Relaxed structures: Pn-3m Cu2O(111) on Fm-3m SrS(100)

3 cells of Cu2O(111) on 5 of SrS(100), with [10-1] along [001]; the film is strained by +0.5% and −3.3% in the plane and +2.5% along its normal. The learned potential PET-MAD placed the film on the substrate, for up to three pairs of terminations. DFT then relaxed up to 6 Å on each side of the interface, with the rest of the substrate held and the rest of the film rigid, and the same atoms of each slab alone.

The interface (108 Cu, 54 O, 30 S and 30 Sr atoms), relaxed in r2SCAN+rVV10:
222
Lattice="4.2603 4.2603 0 -12.7808 8.5205 0 0 0 51.2" pbc="T T F"
S 0.004 0.003 6.567
Sr -2.126 2.133 6.613
Sr 2.134 2.133 6.613
S -4.257 4.264 6.567
S 0.004 4.264 6.567
Sr -6.387 6.393 6.613
Sr -2.126 6.393 6.613
S -8.517 8.524 6.567
S -4.257 8.524 6.567
Sr -6.387 10.653 6.613
Sr 0.005 0.004 9.554
S -2.127 2.134 9.57
S 2.133 2.134 9.57
Sr -4.255 4.264 9.554
Sr 0.005 4.264 9.554
S -6.387 6.395 9.57
S -2.127 6.395 9.57
Sr -8.516 8.524 9.554
Sr -4.255 8.524 9.554
S -6.387 10.655 9.57
S 0 0 12.576
Sr -2.13 2.13 12.576
Sr 2.13 2.13 12.576
S -4.26 4.26 12.576
S 0 4.26 12.576
Sr -6.39 6.39 12.576
Sr -2.13 6.39 12.576
S -8.521 8.521 12.576
S -4.26 8.521 12.576
Sr -6.39 10.651 12.576
Sr 0 0 15.589
S -2.13 2.13 15.589
S 2.13 2.13 15.589
Sr -4.26 4.26 15.589
Sr 0 4.26 15.589
S -6.39 6.39 15.589
S -2.13 6.39 15.589
Sr -8.521 8.521 15.589
Sr -4.26 8.521 15.589
S -6.39 10.651 15.589
Sr -2.089 6.417 18.537
S -8.579 8.473 18.547
Sr -2.084 2.201 18.613
S -4.231 4.31 18.569
S 0.091 4.283 18.572
Sr -6.481 6.32 18.583
S -4.337 8.434 18.576
Sr -6.436 10.598 18.592
Sr -10.602 10.677 18.624
S 0.017 0.064 18.701
S -1.934 6.486 21.377
Sr -8.643 8.382 21.539
S -6.513 10.44 21.492
Sr -4.216 4.428 21.559
Sr 0.111 4.442 21.563
S -6.734 6.167 21.648
Sr -4.4 8.238 21.562
S -10.505 10.745 21.741
S -2.007 2.37 21.762
Sr -12.644 8.566 21.756
O -4.207 6.283 23.404
O -9.581 8.046 23.742
Cu -7.165 5.819 23.825
Cu -2.144 3.005 23.879
O 0.723 4.357 23.874
Cu -9.837 10.735 23.882
Cu -5.811 10.518 23.991
Cu -2.595 6.809 24.082
Cu 0.411 2.655 24.434
Cu 2.449 4.726 24.385
Cu -4.698 4.849 24.445
Cu -5.227 7.453 24.392
Cu -0.052 5.864 24.503
Cu -11.139 8.589 24.502
O -0.017 0.864 24.631
Cu -7.992 8.329 24.561
O -0.999 7.397 24.773
O -6.268 8.898 24.797
O -2.106 3.608 25.72
O -7.474 5.333 25.688
O -9.13 10.759 25.711
Cu 0.157 1.09 26.498
Cu -2.592 1.999 26.53
Cu -3.111 4.964 26.492
Cu -5.89 5.832 26.519
Cu -8.742 6.432 26.471
Cu -3.696 7.956 26.479
Cu -7.496 11.264 26.474
Cu 2.418 3.336 26.57
Cu -0.504 4.068 26.559
Cu -1.061 7.194 26.583
Cu -6.436 8.671 26.602
Cu -9.578 9.181 26.583
O 1.178 4.579 27.194
O -4.214 6.287 27.197
O -10.089 7.497 27.185
O 0.38 1.32 28.325
O -1.036 6.998 28.39
O -6.716 8.42 28.386
Cu -0.822 2.526 29.012
Cu -3.661 3.236 29.012
Cu 1.309 4.655 29.013
Cu -1.528 5.364 29.011
Cu -4.372 6.075 29.013
Cu -7.209 6.784 29.011
Cu -10.052 7.495 29.013
Cu -2.242 8.206 29.012
Cu -5.081 8.916 29.012
Cu -7.923 9.626 29.012
Cu -10.761 10.336 29.012
Cu -8.629 12.464 29.011
O -2.026 3.73 29.682
O -7.706 5.15 29.682
O -9.126 10.831 29.682
O 1.33 4.635 30.852
O -4.35 6.055 30.852
O -10.031 7.475 30.852
Cu -1.294 0.869 31.519
Cu 0.839 2.997 31.519
Cu -2.005 3.709 31.521
Cu -4.842 4.417 31.519
Cu -7.685 5.129 31.521
Cu 0.124 5.839 31.52
Cu -2.714 6.55 31.519
Cu -5.556 7.259 31.52
Cu -8.395 7.97 31.519
Cu -11.236 8.679 31.52
Cu -6.262 10.098 31.519
Cu -9.105 10.809 31.521
O 0.341 1.363 32.19
O -1.079 7.044 32.19
O -6.76 8.464 32.19
O -1.983 3.688 33.36
O -3.403 9.368 33.36
O -9.084 10.788 33.36
Cu 0.362 1.342 34.029
Cu -2.475 2.05 34.027
Cu 2.491 3.472 34.028
Cu -0.347 4.183 34.027
Cu -3.189 4.893 34.028
Cu -6.028 5.603 34.027
Cu -8.87 6.312 34.028
Cu -1.058 7.022 34.029
Cu -3.895 7.731 34.027
Cu -6.739 8.442 34.029
Cu -9.575 9.151 34.027
Cu -7.448 11.283 34.027
O 1.288 4.677 34.698
O -4.393 6.097 34.698
O -10.073 7.517 34.698
O 0.384 1.321 35.868
O -1.037 7.001 35.868
O -6.717 8.421 35.868
Cu -0.822 2.526 36.536
Cu -3.661 3.236 36.535
Cu 1.309 4.655 36.537
Cu -1.528 5.364 36.535
Cu -4.372 6.075 36.537
Cu -7.209 6.784 36.535
Cu -10.052 7.495 36.537
Cu -2.242 8.206 36.536
Cu -5.081 8.916 36.535
Cu -7.923 9.626 36.536
Cu -10.761 10.336 36.535
Cu -8.629 12.464 36.535
O -2.026 3.73 37.206
O -7.706 5.15 37.206
O -9.126 10.831 37.206
O 1.33 4.635 38.376
O -4.35 6.055 38.376
O -10.031 7.475 38.376
Cu -1.294 0.869 39.043
Cu 0.839 2.997 39.043
Cu -2.005 3.709 39.045
Cu -4.842 4.417 39.043
Cu -7.685 5.129 39.045
Cu 0.124 5.839 39.044
Cu -2.714 6.55 39.043
Cu -5.556 7.259 39.044
Cu -8.395 7.97 39.043
Cu -11.236 8.679 39.044
Cu -6.262 10.098 39.043
Cu -9.105 10.809 39.045
O 0.341 1.363 39.714
O -1.079 7.044 39.714
O -6.76 8.464 39.714
O -1.979 3.659 40.857
O -3.399 9.34 40.857
O -9.08 10.76 40.857
Cu -0.305 4.192 41.389
Cu -5.986 5.612 41.389
Cu -7.406 11.293 41.389
Cu 0.273 1.154 41.549
Cu -2.476 2.028 41.53
Cu 2.478 3.453 41.469
Cu -3.202 4.873 41.469
Cu -8.883 6.293 41.469
Cu -1.147 6.834 41.549
Cu -3.896 7.709 41.53
Cu -6.827 8.254 41.549
Cu -9.577 9.129 41.53
O 1.298 4.655 42.168
O -4.382 6.075 42.168
O -10.063 7.495 42.168
O 0.181 0.908 43.385
O -1.239 6.589 43.385
O -6.919 8.009 43.385
Cu 0.711 3.782 43.75
Cu -4.969 5.203 43.75
Cu -6.389 10.883 43.75
Cu -3.836 2.938 43.914
Cu -1.67 4.877 43.936
Cu -7.35 6.297 43.936
Cu -5.256 8.618 43.914
Cu -10.937 10.039 43.914
Cu -8.77 11.977 43.936
Cu -1.052 2.158 43.962
Cu -2.472 7.839 43.962
Cu -8.152 9.259 43.962
O -2.24 3.323 44.659
O -3.661 9.003 44.659
O -9.341 10.423 44.659

The strained slab of Pn-3m Cu2O(111) alone (108 Cu and 54 O atoms), relaxed in r2SCAN+rVV10:
162
Lattice="4.2603 4.2603 0 -12.7808 8.5205 0 0 0 34.56" pbc="T T F"
O 0.93 4.679 6.63
O -4.958 5.904 6.671
O -9.986 7.957 6.68
Cu 0.48 3.075 7.318
Cu -5.433 4.303 7.345
Cu -8.372 8.413 7.338
Cu 2.53 5.1 7.359
Cu -0.265 5.81 7.361
Cu -3.333 6.22 7.41
Cu -5.791 7.345 7.37
Cu -11.319 8.947 7.381
Cu -6.081 10.589 7.392
Cu -7.832 6.068 7.621
Cu -10 11.04 7.572
Cu -3.16 3.583 7.672
O -0.036 1.39 7.872
O -1.667 6.871 7.901
O -6.662 8.895 7.867
O -1.959 3.702 9.136
O -8.913 10.932 9.118
O -3.571 9.206 9.154
Cu 0.217 1.365 9.722
Cu -1.312 6.929 9.736
Cu -6.699 8.647 9.72
Cu -0.343 4.211 9.797
Cu -4.119 7.588 9.774
Cu -9.409 9.321 9.842
Cu -7.308 11.488 9.764
Cu -2.466 2.093 9.857
Cu 2.618 3.523 9.9
Cu -3.199 4.827 9.91
Cu -6.21 5.417 9.871
Cu -8.873 6.263 9.926
O 1.302 4.684 10.44
O -9.932 7.671 10.449
O -4.552 5.945 10.45
O 0.393 1.329 11.567
O -1.031 7.004 11.567
O -6.717 8.423 11.563
Cu -0.819 2.529 12.258
Cu -3.657 3.24 12.257
Cu 1.312 4.659 12.259
Cu -1.525 5.368 12.257
Cu -4.368 6.079 12.259
Cu -7.205 6.788 12.257
Cu -10.049 7.499 12.259
Cu -2.239 8.21 12.258
Cu -5.077 8.92 12.257
Cu -7.919 9.63 12.258
Cu -10.758 10.34 12.257
Cu -8.625 12.468 12.257
O -2.023 3.734 12.928
O -7.703 5.154 12.928
O -9.123 10.834 12.928
O 1.334 4.638 14.097
O -4.347 6.059 14.097
O -10.027 7.479 14.097
Cu -1.291 0.873 14.765
Cu 0.842 3.001 14.764
Cu -2.002 3.712 14.767
Cu -4.838 4.421 14.764
Cu -7.682 5.133 14.767
Cu 0.128 5.843 14.765
Cu -2.711 6.553 14.765
Cu -5.553 7.263 14.765
Cu -8.391 7.974 14.765
Cu -11.233 8.683 14.765
Cu -6.258 10.101 14.764
Cu -9.102 10.813 14.767
O 0.344 1.367 15.435
O -1.076 7.048 15.435
O -6.756 8.468 15.435
O -1.98 3.692 16.605
O -7.66 5.112 16.605
O -9.08 10.792 16.605
Cu 0.365 1.346 17.274
Cu -2.471 2.054 17.272
Cu 2.495 3.476 17.273
Cu -0.344 4.187 17.273
Cu -3.186 4.896 17.273
Cu -6.024 5.607 17.273
Cu -8.866 6.316 17.273
Cu -1.055 7.026 17.274
Cu -3.892 7.735 17.272
Cu -6.735 8.446 17.274
Cu -9.572 9.155 17.272
Cu -7.444 11.287 17.273
O 1.291 4.681 17.943
O -4.389 6.101 17.943
O -10.07 7.521 17.943
O 0.387 1.325 19.113
O -1.033 7.005 19.113
O -6.713 8.425 19.113
Cu -0.819 2.529 19.781
Cu -3.657 3.24 19.78
Cu 1.312 4.659 19.782
Cu -1.525 5.368 19.78
Cu -4.368 6.079 19.782
Cu -7.205 6.788 19.78
Cu -10.049 7.499 19.782
Cu -2.239 8.21 19.781
Cu -5.077 8.92 19.78
Cu -7.919 9.63 19.781
Cu -10.758 10.34 19.78
Cu -8.625 12.468 19.78
O -2.023 3.734 20.451
O -7.703 5.154 20.451
O -9.123 10.834 20.451
O 1.334 4.638 21.621
O -4.347 6.059 21.621
O -10.027 7.479 21.621
Cu -1.291 0.873 22.288
Cu 0.842 3.001 22.288
Cu -2.002 3.712 22.29
Cu -4.838 4.421 22.288
Cu -7.682 5.133 22.29
Cu 0.128 5.843 22.289
Cu -2.711 6.553 22.288
Cu -5.553 7.263 22.289
Cu -8.391 7.974 22.288
Cu -11.233 8.683 22.289
Cu -6.258 10.101 22.288
Cu -9.102 10.813 22.29
O 0.344 1.367 22.959
O -1.076 7.048 22.959
O -6.756 8.468 22.959
O -1.976 3.663 24.102
O -3.396 9.344 24.102
O -9.076 10.764 24.102
Cu -0.302 4.196 24.634
Cu -5.982 5.616 24.634
Cu -7.402 11.297 24.634
Cu 2.482 3.457 24.714
Cu -3.199 4.877 24.714
Cu -8.879 6.297 24.714
Cu 0.277 1.158 24.794
Cu -2.473 2.032 24.775
Cu -1.144 6.838 24.794
Cu -3.893 7.713 24.775
Cu -6.824 8.258 24.794
Cu -9.573 9.133 24.775
O 1.302 4.659 25.413
O -4.379 6.079 25.413
O -10.059 7.499 25.413
O 0.185 0.912 26.63
O -1.235 6.593 26.63
O -6.916 8.013 26.63
Cu 0.715 3.786 26.996
Cu -4.966 5.207 26.996
Cu -6.386 10.887 26.996
Cu -1.048 2.162 27.207
Cu -3.833 2.942 27.159
Cu -1.666 4.881 27.181
Cu -7.347 6.301 27.181
Cu -2.468 7.843 27.207
Cu -5.253 8.622 27.159
Cu -8.149 9.262 27.207
Cu -10.933 10.042 27.159
Cu -8.767 11.981 27.181
O -2.237 3.327 27.904
O -3.657 9.007 27.904
O -9.337 10.427 27.904
